Relaxed structures from a DFT study of Se on N's site at the I1 stacking fault on (0001) in GaN (P63mc)

They can include metastable forms and reference structures, such as a clean host or a free molecule. Learned potentials proposed many of the starting structures, and made any amorphous part.

A guest at one site (Ga108N107Se, charge +1), relaxed in r2SCAN:
216
Lattice="9.551 -5.5143 0 0 11.0286 0 -1.5918 0.9191 23.3344" pbc="T T T"
Ga 4.775 -2.757 0
Ga 7.96 -2.759 0.003
Ga 0 0 0.001
Ga 3.184 0 0.001
Ga 6.366 0 -0.002
Ga 1.592 2.756 0.003
Ga 4.775 2.756 0.001
Ga 7.958 2.756 0
Ga 0.001 5.513 0.003
Ga 3.183 5.513 0.001
Ga 6.367 5.513 0
Ga 1.591 8.271 0
N 4.775 -2.757 1.948
N 6.366 0 1.946
N 7.959 2.756 1.948
N 6.367 5.514 1.947
N 1.592 8.271 1.947
N 7.959 -2.759 1.952
N -0.001 0 1.951
N 3.184 0 1.951
N 1.592 2.756 1.954
N 4.775 2.755 1.951
N 0.001 5.514 1.952
N 3.183 5.514 1.951
Ga 4.777 -0.92 2.581
Ga 7.957 -0.918 2.578
Ga 0 1.837 2.586
Ga 3.184 1.837 2.585
Ga 6.369 1.836 2.581
Ga 1.592 4.595 2.586
Ga 4.777 4.595 2.578
Ga 7.957 4.594 2.58
Ga 0 7.354 2.581
Ga 3.183 7.354 2.58
Ga 6.365 7.351 2.581
Ga 1.592 10.107 2.578
N 4.779 -0.922 4.533
N 7.955 -0.917 4.529
N -0.001 1.837 4.543
N 3.185 1.837 4.543
N 6.371 1.836 4.533
N 1.592 4.596 4.543
N 4.78 4.597 4.529
N 7.955 4.592 4.532
N 6.363 7.35 4.533
N 0 7.357 4.533
N 3.184 7.357 4.532
N 1.592 10.105 4.529
Ga 4.775 -2.757 5.168
Ga 7.949 -2.753 5.154
Ga 3.184 -0.011 5.154
Ga 6.366 0 5.168
Ga 1.592 2.757 5.168
Ga 4.785 2.762 5.154
Ga 7.959 2.757 5.168
Ga -0.009 5.52 5.154
Ga 3.193 5.52 5.154
Ga 6.369 5.515 5.168
Ga 1.592 8.27 5.168
Ga -0.001 11.017 5.154
N 4.775 -2.757 7.125
N 7.94 -2.749 7.106
N 3.186 -0.021 7.106
N 6.366 0.001 7.125
N 1.592 2.757 7.147
N 4.794 2.765 7.106
N 7.959 2.757 7.125
N -0.017 5.526 7.106
N 3.2 5.526 7.106
N 6.369 5.515 7.125
N 1.592 8.269 7.125
N -0.002 11.008 7.106
Ga -0.042 1.813 7.691
Ga 3.226 1.813 7.691
Ga 1.592 4.644 7.691
Ga 4.78 -0.924 7.758
Ga 7.956 -0.917 7.755
Ga 6.373 1.836 7.758
Ga 4.779 4.597 7.755
Ga 7.955 4.591 7.758
Ga -0.002 7.358 7.758
Ga 3.185 7.358 7.758
Ga 6.361 7.351 7.758
Ga 1.592 10.106 7.755
N -0.045 1.812 9.649
N 3.229 1.812 9.649
N 1.592 4.648 9.649
N 1.592 -0.919 9.719
N 4.779 -0.921 9.717
N 7.96 -0.919 9.719
N 6.37 1.836 9.717
N 4.775 4.595 9.719
N 7.956 4.594 9.717
N 0.001 7.356 9.717
N 3.183 7.356 9.717
N 6.365 7.35 9.717
Ga 1.592 2.757 9.926
Ga 4.776 -2.757 10.344
Ga 7.949 -2.754 10.347
Ga 3.186 -0.011 10.347
Ga 4.786 2.76 10.347
Ga 7.959 2.757 10.344
Ga -0.008 5.522 10.347
Ga 3.192 5.522 10.347
Ga -0.002 11.018 10.347
Ga 6.365 0.001 10.356
Ga 6.37 5.516 10.356
Ga 1.592 8.268 10.356
N 4.775 -2.757 12.301
N 7.888 -2.756 12.317
N 3.218 -0.063 12.317
N 6.356 0.006 12.319
Se 1.592 2.757 12.266
N 4.847 2.759 12.317
N 7.959 2.757 12.301
N 6.379 5.521 12.319
N -0.037 5.575 12.317
N 3.221 5.575 12.317
N 1.592 8.258 12.319
N -0.034 10.966 12.317
Ga 7.962 -4.594 12.98
Ga 6.312 -1.824 12.969
Ga 4.772 0.921 12.98
Ga 7.919 0.96 12.97
Ga 6.423 3.69 12.97
Ga 1.592 6.429 12.98
Ga 4.816 6.474 12.97
Ga -0.015 9.135 12.97
Ga 3.199 9.135 12.97
Ga 1.592 0.588 13.081
Ga -0.286 3.841 13.081
Ga 3.47 3.841 13.081
N 7.963 -4.594 14.929
N 6.36 -1.836 14.922
N 4.772 0.921 14.929
N 7.953 0.923 14.922
N 6.375 3.678 14.922
N 1.592 6.428 14.929
N 4.781 6.438 14.922
N -0.002 9.182 14.922
N 3.185 9.182 14.922
N 1.592 0.876 14.974
N -0.037 3.697 14.974
N 3.22 3.697 14.974
Ga 1.592 2.757 15.545
Ga 4.775 -2.758 15.581
Ga 7.933 -2.767 15.603
Ga 3.205 -0.019 15.603
Ga 6.367 0 15.575
Ga 4.802 2.747 15.603
Ga 7.959 2.756 15.581
Ga -0.006 5.541 15.603
Ga 3.189 5.541 15.603
Ga 6.367 5.514 15.575
Ga 1.592 8.27 15.575
Ga -0.021 11.01 15.603
N 4.775 -2.758 17.523
N 7.952 -2.762 17.536
N 3.19 -0.005 17.536
N 6.368 -0.002 17.52
N 1.591 2.756 17.496
N 4.782 2.753 17.536
N 7.959 2.756 17.523
N -0.001 5.521 17.536
N 3.184 5.521 17.536
N 6.366 5.513 17.52
N 1.591 8.272 17.52
N -0.007 11.024 17.536
Ga 6.363 -1.836 18.174
Ga 1.591 0.92 18.16
Ga 4.781 0.915 18.177
Ga 7.955 0.92 18.174
Ga 0.001 3.675 18.16
Ga 3.182 3.675 18.16
Ga 6.371 3.678 18.173
Ga 1.591 6.439 18.177
Ga 4.779 6.435 18.174
Ga 7.954 6.43 18.177
Ga 0 9.185 18.174
Ga 3.183 9.185 18.173
N 6.366 -1.838 20.115
N 1.591 0.92 20.105
N 4.777 0.917 20.117
N 7.957 0.918 20.115
N 0.001 3.675 20.106
N 3.182 3.675 20.105
N 6.368 3.677 20.115
N 1.591 6.434 20.117
N 4.777 6.433 20.115
N 7.958 6.432 20.117
N 0 9.188 20.115
N 3.183 9.188 20.115
Ga 4.775 -2.758 20.756
Ga 7.96 -2.757 20.752
Ga 0.001 0 20.752
Ga 3.182 -0.001 20.751
Ga 6.367 -0.001 20.758
Ga 1.591 2.756 20.751
Ga 4.774 2.758 20.751
Ga 7.959 2.756 20.756
Ga -0.001 5.512 20.752
Ga 3.183 5.512 20.752
Ga 6.367 5.513 20.757
Ga 1.592 8.27 20.757
N 4.776 -2.758 22.7
N 7.96 -2.757 22.699
N 0 0 22.698
N 3.182 0 22.697
N 6.368 -0.001 22.703
N 1.591 2.757 22.697
N 4.774 2.757 22.697
N 7.959 2.756 22.7
N -0.001 5.512 22.699
N 3.183 5.513 22.698
N 6.368 5.514 22.701
N 1.592 8.27 22.701

A guest at one site (Ga108N107Se, charge +1), relaxed in r2SCAN:
216
Lattice="9.551 -5.5143 0 0 11.0286 0 -1.5918 0.9191 23.3344" pbc="T T T"
N 7.955 -2.755 1.94
N 3.183 -0.002 1.949
N 6.37 -0.002 1.936
N 1.59 2.758 1.949
N 4.777 2.758 1.949
N 7.963 2.76 1.94
N -0.005 5.516 1.94
N 3.183 5.518 1.936
N 6.371 5.516 1.94
N 1.592 8.266 1.94
N 4.775 8.266 1.94
N -0.004 11.026 1.936
Ga 6.367 -3.676 2.576
Ga 4.784 -0.925 2.562
Ga 7.959 -0.919 2.576
Ga -0.01 1.833 2.562
Ga 3.183 1.838 2.572
Ga 6.376 1.833 2.562
Ga 1.59 4.606 2.562
Ga 4.776 4.606 2.561
Ga 7.958 4.595 2.576
Ga 0 7.352 2.576
Ga 3.183 7.353 2.576
Ga 1.583 10.103 2.561
N 6.367 -3.676 4.532
N 4.791 -0.932 4.514
N 7.958 -0.919 4.534
N -0.019 1.83 4.514
N 3.183 1.838 4.548
N 6.386 1.83 4.514
N 1.589 4.615 4.514
N 4.778 4.615 4.514
N 7.96 4.596 4.534
N 0 7.352 4.532
N 3.183 7.351 4.534
N 1.576 10.097 4.514
Ga 3.183 -0.045 5.097
Ga 1.552 2.78 5.097
Ga 4.814 2.78 5.097
Ga 7.952 -2.755 5.164
Ga 0 0 5.165
Ga 6.367 0 5.165
Ga 7.965 2.759 5.164
Ga -0.006 5.519 5.164
Ga 3.183 5.514 5.165
Ga 6.372 5.519 5.164
Ga 1.59 8.264 5.164
Ga 4.776 8.264 5.164
N 7.953 -2.752 7.123
N 0.01 0.006 7.132
N 3.183 -0.049 7.053
N 6.357 0.006 7.132
N 1.549 2.781 7.053
N 4.817 2.781 7.053
N 7.964 2.763 7.123
N -0.008 5.516 7.123
N 3.183 5.502 7.132
N 6.374 5.516 7.123
N 1.593 8.264 7.123
N 4.773 8.264 7.123
Ga 3.183 1.838 7.354
Ga 6.367 -3.676 7.754
Ga 4.773 -0.931 7.756
Ga 7.952 -0.916 7.762
Ga -0.009 1.846 7.756
Ga 6.376 1.846 7.756
Ga 1.58 4.599 7.756
Ga 4.786 4.599 7.756
Ga 7.965 4.599 7.762
Ga 3.183 7.345 7.762
Ga 0 7.352 7.754
Ga 1.594 10.098 7.756
N 6.367 -3.676 9.711
N 4.802 -0.985 9.724
N 7.943 -0.91 9.721
N -0.071 1.848 9.724
Se 3.183 1.838 9.698
N 6.437 1.848 9.724
N 7.975 4.604 9.721
N 1.548 4.651 9.724
N 4.819 4.651 9.724
N 3.183 7.334 9.721
N 0 7.352 9.711
N 1.565 10.044 9.724
Ga 7.902 -2.737 10.372
Ga 0.007 0.004 10.371
Ga 6.36 0.004 10.371
Ga 8.015 2.778 10.372
Ga 3.183 5.506 10.371
Ga -0.047 5.553 10.372
Ga 6.413 5.553 10.372
Ga 1.581 8.212 10.372
Ga 4.785 8.212 10.372
Ga 3.183 -0.333 10.498
Ga 1.304 2.923 10.498
Ga 5.063 2.923 10.498
N 7.948 -2.748 12.327
N 0.005 0.003 12.321
N 6.361 0.003 12.321
N 7.97 2.767 12.327
N -0.014 5.519 12.327
N 3.183 5.507 12.321
N 6.381 5.519 12.327
N 1.594 8.257 12.327
N 4.772 8.257 12.327
N 3.183 -0.045 12.39
N 1.553 2.779 12.39
N 4.814 2.779 12.39
Ga 7.966 -4.585 12.98
Ga 6.354 -1.837 12.98
Ga 1.584 0.915 12.988
Ga 4.783 0.914 12.988
Ga 7.951 0.93 12.98
Ga -0.044 3.701 13.029
Ga 3.183 3.685 12.988
Ga 6.41 3.701 13.029
Ga 1.586 6.421 12.98
Ga 4.781 6.421 12.98
Ga 3.183 9.14 13.029
Ga 0.013 9.191 12.98
N 7.962 -4.591 14.925
N 6.362 -1.837 14.925
N 1.592 0.92 14.928
N 4.774 0.919 14.928
N 7.955 0.923 14.925
N 3.183 3.675 14.928
N 1.59 6.428 14.925
N 4.777 6.428 14.925
N 0.005 9.191 14.925
N -0.013 3.683 14.954
N 6.379 3.683 14.954
N 3.183 9.176 14.954
Ga 7.949 -2.757 15.582
Ga 0 0 15.574
Ga 3.183 -0.002 15.574
Ga 6.366 0 15.574
Ga 1.589 2.758 15.574
Ga 4.777 2.758 15.574
Ga 7.968 2.757 15.582
Ga -0.005 5.522 15.582
Ga 3.183 5.513 15.574
Ga 6.372 5.522 15.582
Ga 1.587 8.263 15.582
Ga 4.78 8.263 15.582
N 7.956 -2.758 17.523
N -0.001 0 17.517
N 3.183 0 17.517
N 6.367 0 17.517
N 1.591 2.757 17.517
N 4.775 2.757 17.517
N 7.962 2.756 17.522
N -0.001 5.517 17.523
N 3.183 5.514 17.517
N 6.368 5.517 17.523
N 1.589 8.269 17.523
N 4.777 8.269 17.522
Ga 7.96 -4.595 18.163
Ga 3.183 -1.839 18.157
Ga 6.366 -1.838 18.163
Ga 1.592 0.919 18.159
Ga 4.774 0.919 18.158
Ga 7.958 0.919 18.163
Ga -0.001 3.676 18.159
Ga 3.183 3.676 18.159
Ga 6.367 3.676 18.157
Ga 1.592 6.432 18.163
Ga 4.774 6.432 18.163
Ga 0 9.191 18.163
N 7.96 -4.595 20.108
N 3.183 -1.838 20.104
N 6.367 -1.838 20.107
N 1.591 0.919 20.105
N 4.774 0.919 20.105
N 7.958 0.919 20.107
N 0 3.676 20.106
N 3.183 3.676 20.105
N 6.367 3.676 20.104
N 1.592 6.432 20.108
N 4.774 6.432 20.107
N 0 9.191 20.107
Ga 4.774 -2.757 20.741
Ga 7.959 -2.757 20.743
Ga 0.001 0 20.744
Ga 3.183 0 20.742
Ga 6.366 0 20.741
Ga 1.591 2.757 20.743
Ga 4.775 2.757 20.742
Ga 7.958 2.757 20.741
Ga -0.001 5.513 20.743
Ga 3.184 5.513 20.744
Ga 6.367 5.513 20.741
Ga 1.592 8.272 20.741
N 4.775 -2.757 22.69
N 7.959 -2.756 22.693
N 0.001 -0.001 22.694
N 3.183 -0.001 22.692
N 6.367 0 22.689
N 1.591 2.757 22.695
N 4.775 2.758 22.692
N 7.959 2.757 22.69
N -0.002 5.514 22.693
N 3.184 5.513 22.694
N 6.367 5.514 22.688
N 1.592 8.272 22.688
Ga 6.365 -1.837 23.323
Ga 1.592 0.919 23.326
Ga 4.776 0.918 23.32
Ga 7.956 0.92 23.323
Ga -0.001 3.676 23.327
Ga 3.184 3.676 23.326
Ga 6.369 3.677 23.323
Ga 1.591 6.435 23.32
Ga 4.777 6.434 23.323
Ga 7.957 6.432 23.32
Ga 0 9.188 23.323
Ga 3.183 9.188 23.323

A guest at one site (Ga108N107Se, charge +1), relaxed in r2SCAN:
216
Lattice="9.551 -5.5143 0 0 11.0286 0 -1.5918 0.9191 23.3344" pbc="T T T"
Ga 4.777 -2.756 0.009
Ga 7.96 -2.758 0.016
Ga 0.001 -0.002 0.01
Ga 3.184 0 0.009
Ga 6.367 -0.002 0.009
Ga 1.594 2.757 0.01
Ga 4.775 2.757 0.009
Ga 7.96 2.757 0.016
Ga 0.001 5.514 0.014
Ga 3.184 5.514 0.016
Ga 6.368 5.514 0.014
Ga 1.592 8.272 0.009
N 4.776 -2.757 1.955
N 7.96 -2.757 1.959
N 0.001 -0.001 1.956
N 3.184 0 1.955
N 6.367 -0.001 1.955
N 1.593 2.757 1.956
N 4.775 2.757 1.955
N 7.96 2.757 1.959
N 0.001 5.514 1.958
N 3.184 5.514 1.959
N 6.368 5.514 1.958
N 1.592 8.272 1.955
Ga 6.367 -3.676 2.593
Ga 1.593 -0.919 2.593
Ga 4.776 -0.919 2.593
Ga 7.959 -0.919 2.593
Ga 0.001 1.838 2.593
Ga 3.185 1.838 2.593
Ga 6.367 1.837 2.591
Ga 1.592 4.595 2.595
Ga 4.776 4.594 2.593
Ga 7.96 4.595 2.595
Ga 0.001 7.353 2.593
Ga 3.184 7.353 2.591
N 6.368 -3.677 4.54
N 1.593 -0.92 4.542
N 4.778 -0.92 4.542
N 7.96 -0.919 4.54
N 0 1.838 4.543
N 3.185 1.838 4.542
N 6.367 1.837 4.539
N 1.592 4.597 4.544
N 4.776 4.595 4.54
N 7.958 4.594 4.544
N 0.001 7.353 4.54
N 3.184 7.353 4.539
Ga 7.958 -2.756 5.173
Ga 3.185 -0.001 5.172
Ga 6.37 0.001 5.173
Ga 1.592 2.758 5.172
Ga 4.778 2.758 5.173
Ga 7.959 2.754 5.173
Ga -0.002 5.516 5.173
Ga 3.186 5.516 5.173
Ga 6.365 5.515 5.173
Ga 1.593 8.269 5.173
Ga 4.776 8.269 5.173
Ga 0 11.028 5.172
N 7.956 -2.755 7.125
N 3.188 -0.003 7.125
N 6.374 0.001 7.124
N 1.592 2.761 7.126
N 4.78 2.759 7.126
N 7.958 2.751 7.124
N -0.004 5.519 7.125
N 3.188 5.519 7.124
N 6.362 5.515 7.125
N 1.592 8.267 7.126
N 4.778 8.265 7.124
N -0.003 11.026 7.126
Ga 4.788 -0.926 7.741
Ga -0.003 1.84 7.744
Ga 3.188 1.84 7.744
Ga 1.592 4.609 7.741
Ga 7.948 4.588 7.741
Ga 1.592 10.105 7.744
Ga 7.962 -0.919 7.762
Ga 6.367 1.836 7.762
Ga 4.773 4.595 7.762
Ga -0.001 7.354 7.762
Ga 3.185 7.354 7.762
Ga 6.369 7.35 7.762
N 4.802 -0.934 9.691
N 7.968 -0.922 9.721
N -0.001 1.838 9.701
N 3.185 1.838 9.701
N 6.362 1.832 9.721
N 1.592 4.625 9.691
N 4.768 4.593 9.721
N 7.934 4.58 9.691
N 6.374 7.347 9.721
N -0.001 7.36 9.721
N 3.186 7.36 9.721
N 1.592 10.108 9.701
Ga 4.785 -2.761 10.347
Ga 3.216 -0.019 10.274
Ga 6.375 -0.006 10.347
Ga 1.592 2.794 10.274
Ga 7.951 2.754 10.347
Ga 0.002 5.523 10.347
Ga 3.183 5.523 10.347
Ga 6.361 5.508 10.347
Ga -0.032 11.01 10.274
Ga 7.964 -2.76 10.35
Ga 4.772 2.755 10.35
Ga 1.592 8.276 10.35
N 3.223 -0.023 12.233
N 1.592 2.801 12.233
N -0.038 11.006 12.233
N 4.785 -2.758 12.308
N 7.97 -2.763 12.32
N 6.372 -0.009 12.308
N 4.766 2.751 12.32
N 7.95 2.757 12.308
N 0.005 5.522 12.308
N 3.179 5.522 12.308
N 6.363 5.506 12.308
N 1.592 8.282 12.32
Ga 1.592 0.919 12.559
Ga 3.195 -1.842 12.942
Ga 4.784 0.911 12.942
Ga 7.96 0.919 12.938
Ga 0.003 3.687 12.941
Ga 3.182 3.687 12.941
Ga 4.776 6.433 12.938
Ga 7.951 6.425 12.941
Ga -0.01 9.186 12.942
Ga 6.376 -1.843 12.954
Ga 6.36 3.671 12.954
Ga 1.592 6.442 12.954
N 6.383 -1.848 14.915
Se 1.592 0.919 14.885
N 4.846 0.91 14.91
N 7.96 0.918 14.894
N -0.027 3.741 14.91
N 3.212 3.741 14.91
N 6.352 3.667 14.915
N 4.776 6.433 14.894
N 7.889 6.424 14.91
N 1.592 6.451 14.915
N -0.042 9.133 14.91
N 3.226 9.133 14.91
Ga 7.968 -2.763 15.567
Ga 6.425 -0.017 15.561
Ga 7.917 2.715 15.561
Ga 4.767 2.752 15.567
Ga 6.311 5.497 15.561
Ga -0.014 5.572 15.561
Ga 3.198 5.572 15.561
Ga 4.819 8.23 15.561
Ga 1.592 8.281 15.567
Ga 3.476 -0.169 15.683
Ga 1.592 3.093 15.683
Ga -0.291 10.86 15.683
N 7.965 -2.761 17.518
N 6.376 -0.004 17.513
N 4.771 2.754 17.518
N 7.953 2.751 17.513
N -0.001 5.522 17.513
N 3.185 5.522 17.513
N 6.36 5.511 17.513
N 1.592 8.277 17.518
N 4.782 8.266 17.513
N 3.221 -0.022 17.572
N 1.592 2.8 17.572
N -0.037 11.007 17.572
Ga 1.592 0.919 18.143
Ga 6.369 -1.839 18.166
Ga 4.804 0.929 18.197
Ga 7.96 0.918 18.173
Ga -0.022 3.695 18.197
Ga 3.207 3.695 18.197
Ga 6.367 3.675 18.166
Ga 1.592 6.434 18.166
Ga 4.776 6.433 18.173
Ga 7.932 6.443 18.197
Ga -0.005 9.161 18.197
Ga 3.189 9.161 18.197
N 7.952 -4.592 20.129
N 6.367 -1.838 20.111
N 1.592 0.919 20.091
N 4.783 0.923 20.129
N 7.96 0.919 20.115
N -0.007 3.68 20.129
N 3.191 3.68 20.129
N 6.369 3.676 20.111
N 1.592 6.432 20.111
N 4.776 6.433 20.115
N 0 9.182 20.129
N 3.184 9.182 20.129
Ga 4.781 -2.76 20.766
Ga 7.954 -2.754 20.771
Ga 0.001 0 20.754
Ga 3.183 0 20.753
Ga 6.372 -0.004 20.766
Ga 1.592 2.756 20.754
Ga 4.782 2.76 20.771
Ga 7.955 2.754 20.766
Ga 0.001 5.519 20.766
Ga 3.184 5.519 20.766
Ga 6.364 5.511 20.766
Ga 1.592 8.264 20.771
N 4.778 -2.758 22.707
N 7.959 -2.757 22.71
N 0.002 0.001 22.698
N 3.183 0 22.698
N 6.369 -0.002 22.707
N 1.592 2.755 22.698
N 4.777 2.758 22.71
N 7.958 2.756 22.707
N 0.001 5.516 22.707
N 3.184 5.516 22.707
N 6.367 5.513 22.707
N 1.592 8.27 22.709

A guest at one site (Ga108N107Se, charge +1), relaxed in r2SCAN:
216
Lattice="9.551 -5.5143 0 0 11.0286 0 -1.5918 0.9191 23.3344" pbc="T T T"
N 4.776 -2.757 1.94
N 7.94 -2.749 1.921
N 3.187 -0.021 1.921
N 6.368 0 1.942
N 4.795 2.765 1.921
N 7.959 2.757 1.94
N -0.017 5.527 1.921
N 3.201 5.527 1.921
N 6.367 5.514 1.941
N 1.592 8.272 1.941
N -0.003 11.008 1.921
N 1.592 2.757 1.956
Ga -0.041 1.814 2.502
Ga 3.225 1.814 2.503
Ga 1.592 4.642 2.502
Ga 1.592 -0.92 2.573
Ga 4.781 -0.924 2.572
Ga 7.959 -0.919 2.573
Ga 6.374 1.835 2.572
Ga 4.776 4.595 2.573
Ga 7.953 4.591 2.572
Ga 6.361 7.35 2.572
Ga -0.001 7.36 2.572
Ga 3.185 7.36 2.572
N 1.592 -0.909 4.539
N 4.783 -0.92 4.531
N 7.968 -0.924 4.539
N -0.044 1.813 4.457
N 3.227 1.813 4.457
N 6.372 1.832 4.531
N 1.592 4.645 4.457
N 4.766 4.59 4.539
N 7.951 4.594 4.531
N 6.362 7.346 4.531
N 0.003 7.36 4.531
N 3.181 7.36 4.531
Ga 1.592 2.757 4.746
Ga 4.776 -2.757 5.16
Ga 7.951 -2.764 5.163
Ga 3.194 -0.004 5.163
Ga 6.374 -0.004 5.173
Ga 4.784 2.75 5.163
Ga 7.959 2.757 5.16
Ga 0.002 5.525 5.163
Ga 3.182 5.525 5.163
Ga 6.361 5.511 5.173
Ga 1.592 8.279 5.173
Ga -0.01 11.024 5.163
N 4.775 -2.757 7.115
N 7.889 -2.765 7.131
N 3.225 -0.057 7.131
N 6.383 -0.009 7.134
N 4.845 2.749 7.131
Se 1.592 2.757 7.087
N 7.959 2.757 7.115
N 6.352 5.505 7.134
N -0.028 5.578 7.131
N 3.212 5.578 7.131
N 1.592 8.289 7.134
N -0.042 10.972 7.131
Ga 4.818 -0.96 7.781
Ga 1.592 -0.91 7.788
Ga 7.967 -0.924 7.788
Ga 6.424 1.821 7.781
Ga 4.767 4.59 7.788
Ga 7.916 4.554 7.781
Ga 6.311 7.336 7.781
Ga -0.014 7.409 7.781
Ga 3.197 7.409 7.781
Ga -0.286 1.673 7.901
Ga 3.47 1.673 7.901
Ga 1.592 4.925 7.901
N 1.592 -0.913 9.739
N 4.782 -0.924 9.734
N 7.965 -0.922 9.739
N 6.375 1.835 9.734
N 4.77 4.592 9.739
N 7.952 4.59 9.734
N 6.359 7.349 9.734
N -0.001 7.361 9.734
N 3.185 7.361 9.734
N -0.037 1.817 9.791
N 3.22 1.817 9.791
N 1.592 4.637 9.791
Ga 4.775 -2.757 10.392
Ga 7.932 -2.748 10.415
Ga 3.19 -0.028 10.415
Ga 6.369 -0.001 10.384
Ga 1.592 2.757 10.362
Ga 4.803 2.766 10.415
Ga 7.959 2.757 10.392
Ga -0.021 5.533 10.415
Ga 3.205 5.534 10.415
Ga 6.366 5.513 10.384
Ga 1.592 8.273 10.384
Ga -0.006 11 10.415
N 4.776 -2.757 12.336
N 7.952 -2.754 12.349
N 3.185 -0.008 12.349
N 6.366 0.001 12.331
N 1.592 2.757 12.313
N 4.783 2.76 12.349
N 7.959 2.757 12.336
N -0.007 5.519 12.349
N 3.19 5.519 12.349
N 6.369 5.515 12.331
N 1.592 8.27 12.331
N -0.001 11.02 12.349
Ga 6.362 -1.833 12.99
Ga 1.592 0.921 12.98
Ga 4.777 0.918 12.986
Ga 7.952 0.921 12.99
Ga 0.001 3.675 12.98
Ga 3.182 3.675 12.98
Ga 6.373 3.681 12.99
Ga 1.592 6.435 12.986
Ga 4.783 6.436 12.99
Ga 7.958 6.433 12.986
Ga 0.002 9.183 12.99
Ga 3.182 9.183 12.99
N 7.959 -4.595 14.928
N 6.366 -1.836 14.931
N 1.592 0.921 14.923
N 4.776 0.919 14.928
N 7.957 0.919 14.931
N 0.002 3.675 14.923
N 3.182 3.675 14.923
N 6.369 3.678 14.93
N 1.592 6.433 14.928
N 4.778 6.434 14.931
N 0.001 9.188 14.931
N 3.183 9.188 14.93
Ga 4.776 -2.757 15.571
Ga 7.96 -2.756 15.567
Ga 0.001 0 15.566
Ga 3.183 0 15.565
Ga 6.366 0.001 15.572
Ga 1.592 2.757 15.568
Ga 4.775 2.758 15.565
Ga 7.959 2.757 15.571
Ga 0 5.513 15.567
Ga 3.184 5.513 15.566
Ga 6.369 5.515 15.571
Ga 1.592 8.269 15.571
N 4.776 -2.757 17.516
N 7.96 -2.756 17.513
N 0.001 0.001 17.513
N 3.183 0 17.511
N 6.368 0 17.517
N 1.592 2.757 17.514
N 4.775 2.758 17.511
N 7.959 2.757 17.516
N 0 5.513 17.513
N 3.184 5.514 17.513
N 6.369 5.515 17.515
N 1.592 8.271 17.515
Ga 3.184 -1.837 18.149
Ga 4.774 0.92 18.148
Ga 6.367 3.676 18.149
Ga 4.776 6.433 18.149
Ga 0 9.191 18.149
Ga 7.96 -4.594 18.151
Ga 6.368 -1.839 18.152
Ga 1.592 0.919 18.15
Ga 7.96 0.919 18.152
Ga 0 3.676 18.152
Ga 3.184 3.676 18.15
Ga 1.592 6.433 18.151
N 7.959 -4.595 20.101
N 3.184 -1.838 20.097
N 6.368 -1.839 20.101
N 1.593 0.92 20.1
N 4.775 0.92 20.095
N 7.96 0.92 20.101
N 0 3.676 20.103
N 3.184 3.675 20.1
N 6.367 3.676 20.097
N 1.591 6.434 20.101
N 4.776 6.434 20.096
N 0 9.19 20.096
Ga 7.959 -2.757 20.735
Ga 3.186 -0.001 20.73
Ga 6.366 0.001 20.727
Ga 1.593 2.757 20.734
Ga 4.778 2.756 20.73
Ga 7.96 2.76 20.73
Ga 0 5.515 20.735
Ga 3.186 5.515 20.728
Ga 6.365 5.513 20.73
Ga 1.592 8.274 20.73
Ga 4.774 8.27 20.73
Ga 0 11.027 20.728
N 7.958 -2.758 22.692
N 3.188 -0.002 22.682
N 6.364 0.002 22.678
N 1.594 2.756 22.691
N 4.78 2.755 22.682
N 7.96 2.762 22.682
N 0 5.516 22.692
N 3.188 5.516 22.678
N 6.363 5.512 22.682
N 1.592 8.277 22.682
N 4.771 8.269 22.682
N 0 11.024 22.678
Ga 3.184 -1.838 23.318
Ga 6.357 -1.833 23.303
Ga 1.593 0.908 23.303
Ga 4.775 0.919 23.318
Ga 7.95 0.925 23.303
Ga 0 3.676 23.314
Ga 3.194 3.681 23.303
Ga 6.368 3.676 23.318
Ga 1.601 6.44 23.303
Ga 4.776 6.434 23.318
Ga 7.958 6.422 23.303
Ga 0 9.19 23.318
